Relaxed structures from a DFT study of the etch step (*O)2SiF2 + CF2(g) → (*O)SiF2-CF2-*O (CF2 inserting into the Si-O back bond; once the site has reacted with 1 HF) on α-cristobalite SiO2(101) with 4.9 single silanols per nm²

They can include metastable forms and reference structures, such as a clean host or a free molecule. Learned potentials proposed many of the starting structures, and made any amorphous part.

A slab (CF4H16O63Si32), relaxed in r2SCAN+rVV10 with the first 40 atoms held:
116
Lattice="12.8567 0 0 -2.0524 12.6918 0 0 0 25" pbc="T T F"
H 7.08 2.814 6
H 3.353 5.987 6
H -0.375 9.16 6
H 8.755 12.333 6
H 1.73 0.184 6.474
H 10.859 3.357 6.474
H 7.132 6.53 6.474
H 3.405 9.703 6.474
O 5.86 1.102 7.332
O 2.133 4.275 7.332
O 11.262 7.448 7.332
O 7.535 10.621 7.332
Si 6.589 2.542 7.355
Si 2.862 5.715 7.355
Si -0.866 8.888 7.355
Si 8.264 12.061 7.355
Si 2.254 0.295 7.843
O 9.267 0.518 7.774
Si 11.383 3.467 7.843
O 5.539 3.691 7.774
Si 7.656 6.64 7.843
O 1.812 6.864 7.774
Si 3.929 9.813 7.843
O 10.941 10.037 7.774
O 0 2.816 7.898
O 9.129 5.989 7.898
O 5.402 9.162 7.898
O 1.675 12.335 7.898
Si 5.232 0.017 8.345
O 2.383 1.84 8.29
Si 1.505 3.19 8.345
O 11.512 5.013 8.29
Si 10.634 6.363 8.345
O 7.785 8.186 8.29
Si 6.907 9.536 8.345
O 4.058 11.358 8.29
O 7.806 2.577 8.414
O 4.078 5.75 8.414
O 0.351 8.923 8.414
O 9.481 12.096 8.414
Si 9.106 1.72 8.848
O 10.407 2.674 8.865
Si 5.377 4.891 8.854
O 6.678 5.847 8.861
Si 1.65 8.067 8.861
O 2.953 9.022 8.86
Si 10.777 11.237 8.851
O -0.773 12.19 8.862
O 5.303 0.619 9.846
O 1.517 3.848 9.815
O 10.641 7.025 9.815
O 6.947 10.149 9.829
O 8.906 1.125 10.345
O 5.191 4.289 10.341
O 10.549 10.679 10.346
O 1.459 7.542 10.377
H 5.267 11.88 10.734
O 0.01 2.232 11.227
Si 0.82 3.635 11.249
O 9.047 5.498 11.228
Si 9.926 6.858 11.247
Si 4.557 0.458 11.269
O 5.449 8.555 11.345
Si 6.22 9.973 11.262
O 1.747 11.726 11.287
O 5.159 11.196 11.406
O 3.501 1.667 11.476
O -0.182 4.861 11.558
O 8.968 8.116 11.56
Si 9.389 1.478 11.858
Si 5.627 4.517 11.887
Si 1.895 7.751 11.929
Si 11.031 10.925 11.873
O 9.549 3.068 12.065
O -0.357 10.301 12.075
O 10.823 0.826 12.18
O 7.106 3.922 12.164
O 5.718 6.086 12.228
O 3.358 7.131 12.187
O -1.701 12.499 12.213
Si 8.645 4.382 12.335
O 5.649 0.62 12.448
Si 12.385 1.184 12.374
O 1.975 3.637 12.383
O 11.078 6.812 12.384
Si 4.915 7.473 12.437
O 1.99 9.307 12.356
O 7.367 10.06 12.398
Si 1.172 10.699 12.411
Si 3.286 2.733 12.687
Si -0.446 5.957 12.723
Si 8.696 9.201 12.738
O 4.569 3.712 12.812
O 0.815 6.96 12.843
O 8.296 0.853 12.863
O 9.971 10.193 12.851
Si 6.865 0.512 13.476
O -0.206 1.854 13.835
O 8.916 4.978 13.823
O 1.301 11.466 13.833
O 5.124 8.04 13.936
H 3.227 1.012 14.138
H 0.711 1.812 14.145
O 2.931 1.93 14.059
H 9.836 4.959 14.124
O -0.808 5.202 14.122
O 8.35 8.445 14.136
H 6.03 8.222 14.216
F 4.841 11.787 14.173
H -0.406 4.342 14.287
H 8.775 7.602 14.32
F 6.568 1.524 14.644
H 1.853 11.087 14.559
C 3.085 10.636 15.924
F 3.75 9.548 16.082
F 3.537 11.474 16.802

A slab (CF4H16O63Si32), relaxed in r2SCAN+rVV10 with the first 40 atoms held:
116
Lattice="12.8567 0 0 -2.0524 12.6918 0 0 0 25" pbc="T T F"
H 7.08 2.814 6
H 3.353 5.987 6
H -0.375 9.16 6
H 8.755 12.333 6
H 1.73 0.184 6.474
H 10.859 3.357 6.474
H 7.132 6.53 6.474
H 3.405 9.703 6.474
O 5.86 1.102 7.332
O 2.133 4.275 7.332
O 11.262 7.448 7.332
O 7.535 10.621 7.332
Si 6.589 2.542 7.355
Si 2.862 5.715 7.355
Si -0.866 8.888 7.355
Si 8.264 12.061 7.355
Si 2.254 0.295 7.843
O 9.267 0.518 7.774
Si 11.383 3.467 7.843
O 5.539 3.691 7.774
Si 7.656 6.64 7.843
O 1.812 6.864 7.774
Si 3.929 9.813 7.843
O 10.941 10.037 7.774
O 0 2.816 7.898
O 9.129 5.989 7.898
O 5.402 9.162 7.898
O 1.675 12.335 7.898
Si 5.232 0.017 8.345
O 2.383 1.84 8.29
Si 1.505 3.19 8.345
O 11.512 5.013 8.29
Si 10.634 6.363 8.345
O 7.785 8.186 8.29
Si 6.907 9.536 8.345
O 4.058 11.358 8.29
O 7.806 2.577 8.414
O 4.078 5.75 8.414
O 0.351 8.923 8.414
O 9.481 12.096 8.414
Si 9.107 1.721 8.848
O 10.407 2.674 8.866
Si 5.378 4.892 8.854
O 6.678 5.849 8.86
Si 1.649 8.063 8.852
O 2.95 9.023 8.862
Si 10.78 11.237 8.853
O -0.773 12.192 8.861
O 1.517 3.872 9.799
O 10.644 7.033 9.812
O 6.949 10.153 9.827
O 5.259 0.616 9.854
O 8.916 1.123 10.347
O 5.205 4.3 10.347
O 1.452 7.481 10.344
O 10.584 10.673 10.351
H 5.303 11.92 10.726
O 0.04 2.248 11.22
Si 0.822 3.666 11.233
O 9.061 5.514 11.238
Si 9.935 6.876 11.249
Si 4.553 0.51 11.309
Si 6.224 10 11.264
O 5.428 8.598 11.355
O 5.184 11.243 11.402
O 1.738 11.785 11.402
O 3.52 1.734 11.541
O -0.204 4.877 11.534
O 8.978 8.136 11.559
Si 9.419 1.484 11.854
Si 5.655 4.555 11.885
Si 1.913 7.709 11.881
Si 11.055 10.935 11.881
O 9.562 3.075 12.053
O 3.375 7.085 12.137
O -0.339 10.309 12.13
O 10.858 0.845 12.173
O 7.124 3.94 12.173
O 5.771 6.13 12.2
O 2.031 9.28 12.224
O -1.673 12.511 12.197
Si 8.666 4.391 12.339
O 5.694 0.684 12.442
Si 12.422 1.199 12.368
O 1.981 3.715 12.354
O 11.089 6.838 12.385
Si 4.913 7.483 12.421
O 7.373 10.075 12.399
Si 1.208 10.651 12.435
Si 3.289 2.834 12.726
Si -0.442 5.968 12.711
Si 8.705 9.22 12.738
O 4.589 3.793 12.834
O 0.833 6.957 12.827
O 8.345 0.848 12.874
O 9.977 10.216 12.85
Si 6.905 0.502 13.459
O -0.157 1.866 13.827
O 8.947 4.969 13.831
O 5.058 8.034 13.934
O 1.402 11.194 13.954
H 0.767 1.842 14.125
O 2.87 2.142 14.123
H 9.871 4.964 14.12
O -0.801 5.208 14.107
O 8.364 8.468 14.138
F 4.826 11.777 14.143
H 5.943 8.261 14.244
H -0.38 4.358 14.279
H 8.798 7.631 14.33
H 2.116 10.801 14.462
F 6.637 1.505 14.66
H 3.49 1.676 14.727
C 4.559 0.954 16.157
F 2.935 12.441 16.373
F 5.047 1.681 17.105

A slab (CF4H16O63Si32), relaxed in r2SCAN+rVV10 with the first 40 atoms held:
116
Lattice="12.8567 0 0 -2.0524 12.6918 0 0 0 25" pbc="T T F"
H 7.08 2.814 6
H 3.353 5.987 6
H -0.375 9.16 6
H 8.755 12.333 6
H 1.73 0.184 6.474
H 10.859 3.357 6.474
H 7.132 6.53 6.474
H 3.405 9.703 6.474
O 5.86 1.102 7.332
O 2.133 4.275 7.332
O 11.262 7.448 7.332
O 7.535 10.621 7.332
Si 6.589 2.542 7.355
Si 2.862 5.715 7.355
Si -0.866 8.888 7.355
Si 8.264 12.061 7.355
Si 2.254 0.295 7.843
O 9.267 0.518 7.774
Si 11.383 3.467 7.843
O 5.539 3.691 7.774
Si 7.656 6.64 7.843
O 1.812 6.864 7.774
Si 3.929 9.813 7.843
O 10.941 10.037 7.774
O 0 2.816 7.898
O 9.129 5.989 7.898
O 5.402 9.162 7.898
O 1.675 12.335 7.898
Si 5.232 0.017 8.345
O 2.383 1.84 8.29
Si 1.505 3.19 8.345
O 11.512 5.013 8.29
Si 10.634 6.363 8.345
O 7.785 8.186 8.29
Si 6.907 9.536 8.345
O 4.058 11.358 8.29
O 7.806 2.577 8.414
O 4.078 5.75 8.414
O 0.351 8.923 8.414
O 9.481 12.096 8.414
Si 9.106 1.72 8.847
O 10.407 2.673 8.865
Si 5.379 4.893 8.851
O 6.678 5.849 8.86
Si 1.649 8.065 8.853
O 2.951 9.023 8.861
Si 10.78 11.237 8.852
O -0.774 12.193 8.861
O 5.273 0.621 9.85
O 1.51 3.846 9.816
O 10.639 7.034 9.812
O 6.954 10.153 9.826
O 8.909 1.117 10.343
O 5.206 4.3 10.342
O 1.451 7.493 10.349
O 10.583 10.67 10.349
H 5.341 11.961 10.756
O -0.012 2.258 11.248
Si 0.806 3.656 11.25
O 9.056 5.52 11.241
Si 9.927 6.883 11.248
Si 4.552 0.507 11.294
Si 6.217 10.01 11.259
O 5.418 8.609 11.355
O 5.171 11.246 11.382
O 1.719 11.789 11.366
O 3.516 1.737 11.504
O -0.192 4.889 11.547
O 8.97 8.141 11.559
Si 9.384 1.488 11.856
Si 5.653 4.566 11.879
Si 1.91 7.725 11.886
Si 11.046 10.936 11.88
O 9.553 3.078 12.039
O 3.369 7.099 12.145
O -0.345 10.322 12.137
O 10.813 0.831 12.199
O 7.118 3.95 12.177
O 5.764 6.14 12.189
O 2.024 9.297 12.236
O -1.7 12.516 12.191
Si 8.661 4.395 12.341
Si 12.378 1.19 12.38
O 1.955 3.67 12.389
O 11.084 6.847 12.382
Si 4.911 7.495 12.423
O 7.367 10.086 12.394
Si 1.204 10.672 12.422
O 5.656 0.674 12.457
Si 3.297 2.821 12.699
Si -0.445 5.986 12.715
Si 8.694 9.227 12.737
O 4.572 3.807 12.813
O 0.828 6.975 12.832
O 9.973 10.214 12.85
O 8.286 0.878 12.858
Si 6.865 0.528 13.496
O 8.949 4.964 13.833
O -0.216 1.827 13.855
O 5.063 8.039 13.936
O 1.418 11.262 13.923
O 2.949 2.086 14.109
H 9.873 4.96 14.122
O -0.811 5.238 14.117
O 8.346 8.481 14.138
H 0.692 1.766 14.183
H 5.948 8.266 14.246
F 4.796 11.793 14.153
H -0.347 4.424 14.336
H 8.8 7.661 14.353
H 3.581 1.467 14.485
H 2.083 10.832 14.466
F 6.553 1.543 14.659
F 8.385 11.804 14.998
C 9.742 0.098 15.494
F 10.609 0.817 16.15

A slab (CF4H16O63Si32), relaxed in r2SCAN+rVV10 with the first 40 atoms held:
116
Lattice="12.8567 0 0 -2.0524 12.6918 0 0 0 25" pbc="T T F"
H 7.08 2.814 6
H 3.353 5.987 6
H -0.375 9.16 6
H 8.755 12.333 6
H 1.73 0.184 6.474
H 10.859 3.357 6.474
H 7.132 6.53 6.474
H 3.405 9.703 6.474
O 5.86 1.102 7.332
O 2.133 4.275 7.332
O 11.262 7.448 7.332
O 7.535 10.621 7.332
Si 6.589 2.542 7.355
Si 2.862 5.715 7.355
Si -0.866 8.888 7.355
Si 8.264 12.061 7.355
Si 2.254 0.295 7.843
O 9.267 0.518 7.774
Si 11.383 3.467 7.843
O 5.539 3.691 7.774
Si 7.656 6.64 7.843
O 1.812 6.864 7.774
Si 3.929 9.813 7.843
O 10.941 10.037 7.774
O 0 2.816 7.898
O 9.129 5.989 7.898
O 5.402 9.162 7.898
O 1.675 12.335 7.898
Si 5.232 0.017 8.345
O 2.383 1.84 8.29
Si 1.505 3.19 8.345
O 11.512 5.013 8.29
Si 10.634 6.363 8.345
O 7.785 8.186 8.29
Si 6.907 9.536 8.345
O 4.058 11.358 8.29
O 7.806 2.577 8.414
O 4.078 5.75 8.414
O 0.351 8.923 8.414
O 9.481 12.096 8.414
Si 9.113 1.725 8.842
O 10.409 2.682 8.865
Si 5.377 4.892 8.851
O 6.68 5.845 8.862
Si 1.649 8.063 8.853
O 2.949 9.021 8.862
Si 10.776 11.236 8.85
O -0.775 12.19 8.863
O 1.529 3.87 9.803
O 10.657 7.033 9.811
O 6.939 10.145 9.832
O 5.233 0.591 9.872
O 5.193 4.288 10.337
O 1.447 7.479 10.344
O 10.538 10.667 10.34
O 8.971 1.149 10.35
O 0.155 2.176 11.23
Si 0.865 3.631 11.246
O 9.121 5.447 11.201
Si 9.957 6.833 11.245
H 5.373 11.987 11.247
Si 4.455 0.411 11.278
O 5.452 8.504 11.307
Si 6.205 9.934 11.261
O 1.594 11.706 11.274
O 3.474 1.672 11.533
O 5.091 11.091 11.465
O -0.201 4.799 11.571
O 8.97 8.065 11.569
Si 9.514 1.479 11.841
Si 5.681 4.506 11.867
Si 1.912 7.675 11.885
Si 11.022 10.86 11.871
O 10.946 0.827 12.14
O 7.162 3.906 12.099
O 3.376 7.056 12.124
O -0.4 10.148 12.069
O 9.611 3.05 12.151
O 5.765 6.068 12.233
O -1.621 12.424 12.226
Si 8.687 4.369 12.334
O 2 9.243 12.267
Si 12.512 1.137 12.375
O 2.03 3.709 12.365
O 11.11 6.795 12.38
Si 4.919 7.437 12.41
O 7.358 10.008 12.394
Si 1.124 10.592 12.356
O 5.514 0.436 12.514
O 8.386 0.699 12.729
Si 3.315 2.791 12.71
Si -0.434 5.917 12.726
Si 8.683 9.152 12.743
O 4.654 3.687 12.815
O 0.848 6.896 12.827
O 9.943 10.165 12.849
O -0.091 1.803 13.836
O 8.906 5.029 13.804
O 1.315 11.309 13.807
Si 6.119 0.02 13.927
O 5.062 8.017 13.909
C 7.887 0.734 13.986
O 2.92 2.106 14.13
O -0.798 5.186 14.136
O 8.356 8.391 14.141
H 0.821 1.771 14.163
H 9.803 4.968 14.162
H 5.941 8.254 14.225
H -0.376 4.342 14.328
H 8.693 7.497 14.263
F 4.121 11.179 14.253
F 7.882 2.028 14.453
H 3.573 1.58 14.603
H 1.47 10.739 14.564
F 8.707 0.047 14.832
F 5.263 0.7 15.079

A slab (CF4H16O63Si32), relaxed in r2SCAN+rVV10 with the first 40 atoms held:
116
Lattice="12.8567 0 0 -2.0524 12.6918 0 0 0 25" pbc="T T F"
H 7.08 2.814 6
H 3.353 5.987 6
H -0.375 9.16 6
H 8.755 12.333 6
H 1.73 0.184 6.474
H 10.859 3.357 6.474
H 7.132 6.53 6.474
H 3.405 9.703 6.474
O 5.86 1.102 7.332
O 2.133 4.275 7.332
O 11.262 7.448 7.332
O 7.535 10.621 7.332
Si 6.589 2.542 7.355
Si 2.862 5.715 7.355
Si -0.866 8.888 7.355
Si 8.264 12.061 7.355
Si 2.254 0.295 7.843
O 9.267 0.518 7.774
Si 11.383 3.467 7.843
O 5.539 3.691 7.774
Si 7.656 6.64 7.843
O 1.812 6.864 7.774
Si 3.929 9.813 7.843
O 10.941 10.037 7.774
O 0 2.816 7.898
O 9.129 5.989 7.898
O 5.402 9.162 7.898
O 1.675 12.335 7.898
Si 5.232 0.017 8.345
O 2.383 1.84 8.29
Si 1.505 3.19 8.345
O 11.512 5.013 8.29
Si 10.634 6.363 8.345
O 7.785 8.186 8.29
Si 6.907 9.536 8.345
O 4.058 11.358 8.29
O 7.806 2.577 8.414
O 4.078 5.75 8.414
O 0.351 8.923 8.414
O 9.481 12.096 8.414
Si 9.111 1.724 8.844
Si 5.372 4.892 8.846
O 10.408 2.68 8.867
O 6.68 5.839 8.864
Si 1.651 8.063 8.851
O 2.949 9.025 8.861
Si 10.777 11.237 8.852
O -0.774 12.189 8.862
O 1.531 3.88 9.798
O 10.669 7.004 9.825
O 6.948 10.145 9.833
O 5.246 0.592 9.87
O 5.13 4.282 10.319
O 1.468 7.474 10.34
O 10.548 10.675 10.346
O 8.961 1.157 10.358
O 0.176 2.178 11.219
Si 0.88 3.638 11.245
H 5.352 11.94 11.172
Si 4.465 0.407 11.273
O 9.119 5.467 11.266
Si 10.001 6.826 11.28
O 5.504 8.468 11.305
Si 6.23 9.912 11.266
O 1.608 11.702 11.26
O 3.478 1.659 11.531
O 5.106 11.059 11.476
O -0.187 4.795 11.589
O 9.034 8.08 11.584
Si 9.518 1.481 11.846
Si 5.67 4.465 11.831
O 7.148 3.824 11.95
Si 1.943 7.677 11.877
Si 11.042 10.872 11.875
O 10.958 0.835 12.114
O 3.409 7.056 12.117
O -0.382 10.155 12.071
O 9.598 3.048 12.189
O 5.788 6.02 12.224
O 2.033 9.25 12.247
O -1.603 12.436 12.23
Si 8.633 4.346 12.314
Si 1.147 10.588 12.346
Si 12.522 1.147 12.363
O 2.055 3.71 12.354
O 11.148 6.77 12.415
Si 4.959 7.402 12.404
O 7.383 9.996 12.398
O 5.53 0.427 12.505
Si 3.32 2.776 12.709
O 8.422 0.688 12.766
O 4.673 3.653 12.817
Si -0.381 5.905 12.766
O 0.878 6.919 12.82
Si 8.719 9.159 12.754
O 9.964 10.19 12.865
O -0.107 1.827 13.823
O 8.736 5.033 13.784
O 1.353 11.306 13.797
Si 6.127 0.021 13.922
O 5.124 7.975 13.904
C 7.872 0.783 13.99
O 2.909 2.093 14.125
H 0.803 1.815 14.158
H -0.465 4.233 14.248
O -0.573 5.188 14.2
H 6.013 8.188 14.211
O 8.393 8.394 14.151
H 8.8 7.533 14.296
F 4.172 11.184 14.251
F 7.791 2.119 14.374
H 3.542 1.533 14.588
H 8.679 4.457 14.55
H 1.498 10.732 14.553
F 8.682 0.205 14.92
F 5.257 0.682 15.074

A slab (CF4H16O63Si32), relaxed in r2SCAN+rVV10 with the first 40 atoms held:
116
Lattice="12.8567 0 0 -2.0524 12.6918 0 0 0 25" pbc="T T F"
H 7.08 2.814 6
H 3.353 5.987 6
H -0.375 9.16 6
H 8.755 12.333 6
H 1.73 0.184 6.474
H 10.859 3.357 6.474
H 7.132 6.53 6.474
H 3.405 9.703 6.474
O 5.86 1.102 7.332
O 2.133 4.275 7.332
O 11.262 7.448 7.332
O 7.535 10.621 7.332
Si 6.589 2.542 7.355
Si 2.862 5.715 7.355
Si -0.866 8.888 7.355
Si 8.264 12.061 7.355
Si 2.254 0.295 7.843
O 9.267 0.518 7.774
Si 11.383 3.467 7.843
O 5.539 3.691 7.774
Si 7.656 6.64 7.843
O 1.812 6.864 7.774
Si 3.929 9.813 7.843
O 10.941 10.037 7.774
O 0 2.816 7.898
O 9.129 5.989 7.898
O 5.402 9.162 7.898
O 1.675 12.335 7.898
Si 5.232 0.017 8.345
O 2.383 1.84 8.29
Si 1.505 3.19 8.345
O 11.512 5.013 8.29
Si 10.634 6.363 8.345
O 7.785 8.186 8.29
Si 6.907 9.536 8.345
O 4.058 11.358 8.29
O 7.806 2.577 8.414
O 4.078 5.75 8.414
O 0.351 8.923 8.414
O 9.481 12.096 8.414
Si 9.112 1.724 8.841
Si 10.775 11.238 8.848
O 10.409 2.682 8.865
Si 5.377 4.892 8.851
O 6.68 5.845 8.862
Si 1.649 8.064 8.856
O 2.951 9.02 8.861
O -0.775 12.189 8.864
O 1.526 3.854 9.812
O 10.655 7.032 9.811
O 6.942 10.14 9.834
O 5.246 0.588 9.872
O 8.97 1.143 10.346
O 5.19 4.284 10.334
O 10.517 10.684 10.34
O 1.451 7.492 10.353
O 0.148 2.151 11.236
O 9.137 5.424 11.201
Si 9.96 6.818 11.247
O 1.608 11.662 11.225
H 5.365 11.963 11.239
Si 4.458 0.373 11.267
Si 0.866 3.605 11.256
O 5.467 8.479 11.301
Si 6.205 9.916 11.259
O 3.463 1.628 11.521
O 5.085 11.067 11.458
O -0.189 4.777 11.595
O 8.966 8.042 11.579
Si 9.505 1.459 11.842
Si 5.683 4.489 11.865
Si 1.916 7.686 11.897
Si 11.009 10.848 11.869
O -0.412 10.137 12.037
O 10.936 0.798 12.138
O 7.166 3.893 12.091
O 3.379 7.061 12.129
O 9.611 3.027 12.165
O 5.755 6.045 12.248
Si 8.692 4.352 12.334
O 2.002 9.252 12.287
Si 1.109 10.585 12.344
O -1.62 12.406 12.271
Si 12.497 1.12 12.382
O 2.029 3.651 12.38
O 11.118 6.784 12.376
Si 4.925 7.426 12.415
O 7.356 9.994 12.394
O 5.494 0.396 12.52
O 8.37 0.675 12.715
Si 3.328 2.744 12.7
Si -0.426 5.912 12.734
Si 8.676 9.134 12.748
O 4.661 3.647 12.803
O 0.855 6.89 12.826
O 9.938 10.147 12.849
O -0.125 1.796 13.844
O 8.904 5.016 13.803
O 1.271 11.266 13.815
O 5.079 8.011 13.909
Si 4.061 12.648 13.923
C 7.876 0.688 13.975
O 2.973 2.029 14.122
O -0.8 5.197 14.149
O 8.349 8.382 14.149
H 0.591 11.889 14.083
H 0.782 1.799 14.179
H 9.799 4.962 14.165
H 5.958 8.25 14.225
F 4.124 11.115 14.216
H 8.688 7.491 14.281
H -0.374 4.36 14.358
F 7.854 1.979 14.453
H 3.698 1.695 14.664
F 8.712 0.008 14.81
F 5.275 0.639 15.089

A slab (CF4H16O63Si32), relaxed in r2SCAN+rVV10 with the first 40 atoms held:
116
Lattice="12.8567 0 0 -2.0524 12.6918 0 0 0 25" pbc="T T F"
H 7.08 2.814 6
H 3.353 5.987 6
H -0.375 9.16 6
H 8.755 12.333 6
H 1.73 0.184 6.474
H 10.859 3.357 6.474
H 7.132 6.53 6.474
H 3.405 9.703 6.474
O 5.86 1.102 7.332
O 2.133 4.275 7.332
O 11.262 7.448 7.332
O 7.535 10.621 7.332
Si 6.589 2.542 7.355
Si 2.862 5.715 7.355
Si -0.866 8.888 7.355
Si 8.264 12.061 7.355
Si 2.254 0.294 7.843
O 9.266 0.518 7.774
Si 11.383 3.467 7.843
O 5.539 3.691 7.774
Si 7.656 6.64 7.843
O 1.812 6.864 7.774
Si 3.929 9.813 7.843
O 10.942 10.037 7.774
O 0 2.816 7.898
O 9.129 5.989 7.898
O 5.402 9.162 7.898
O 1.675 12.335 7.898
Si 5.232 0.017 8.345
O 2.383 1.84 8.29
Si 1.505 3.19 8.345
O 11.512 5.013 8.29
Si 10.634 6.363 8.345
O 7.785 8.186 8.29
Si 6.907 9.536 8.345
O 4.058 11.358 8.29
O 7.806 2.577 8.414
O 4.078 5.75 8.414
O 0.351 8.923 8.414
O 9.48 12.096 8.414
Si 9.113 1.724 8.842
Si 10.776 11.236 8.85
O 10.408 2.682 8.865
Si 5.377 4.893 8.851
O 6.679 5.846 8.862
Si 1.649 8.064 8.852
O 2.95 9.021 8.863
O -0.775 12.189 8.863
O 1.526 3.867 9.805
O 10.656 7.032 9.812
O 6.94 10.146 9.832
O 5.234 0.593 9.871
O 8.975 1.143 10.348
O 5.193 4.29 10.337
O 1.449 7.48 10.344
O 10.537 10.661 10.336
O 0.147 2.181 11.239
O 9.123 5.447 11.209
Si 9.957 6.834 11.247
Si 4.457 0.413 11.278
Si 0.864 3.632 11.25
O 5.455 8.503 11.302
Si 6.205 9.934 11.259
O 1.593 11.709 11.271
H 5.383 11.989 11.276
O 3.477 1.675 11.533
O 5.091 11.09 11.466
O -0.195 4.806 11.577
O 8.972 8.065 11.575
Si 9.516 1.474 11.839
Si 5.683 4.506 11.867
Si 1.917 7.681 11.883
Si 11.025 10.858 11.865
O 10.945 0.819 12.147
O 9.612 3.045 12.148
O 7.163 3.904 12.101
O 3.38 7.058 12.122
O -0.398 10.143 12.062
O 5.77 6.068 12.233
O -1.616 12.422 12.212
Si 8.689 4.364 12.337
O 2.007 9.25 12.262
Si 12.512 1.131 12.378
O 2.031 3.707 12.368
O 11.111 6.799 12.381
Si 4.924 7.437 12.407
O 7.359 10.01 12.393
Si 1.125 10.594 12.351
O 5.514 0.435 12.515
O 8.38 0.694 12.721
Si 3.317 2.791 12.711
Si -0.429 5.927 12.729
Si 8.684 9.156 12.744
O 4.653 3.691 12.815
O 0.852 6.906 12.826
O 9.946 10.168 12.848
O -0.086 1.779 13.844
O 8.91 5.013 13.81
O 1.31 11.315 13.802
Si 6.12 0.013 13.926
O 5.069 8.02 13.905
C 7.89 0.719 13.982
O 2.927 2.106 14.132
O -0.794 5.207 14.144
O 8.353 8.406 14.146
H 0.827 1.749 14.166
H 9.806 4.948 14.169
H 5.95 8.249 14.223
F 4.117 11.172 14.25
H 8.723 7.53 14.296
H -0.328 4.397 14.374
F 7.891 2.009 14.46
H 3.583 1.579 14.602
H 1.439 10.746 14.565
F 8.714 0.023 14.817
F 5.271 0.697 15.082
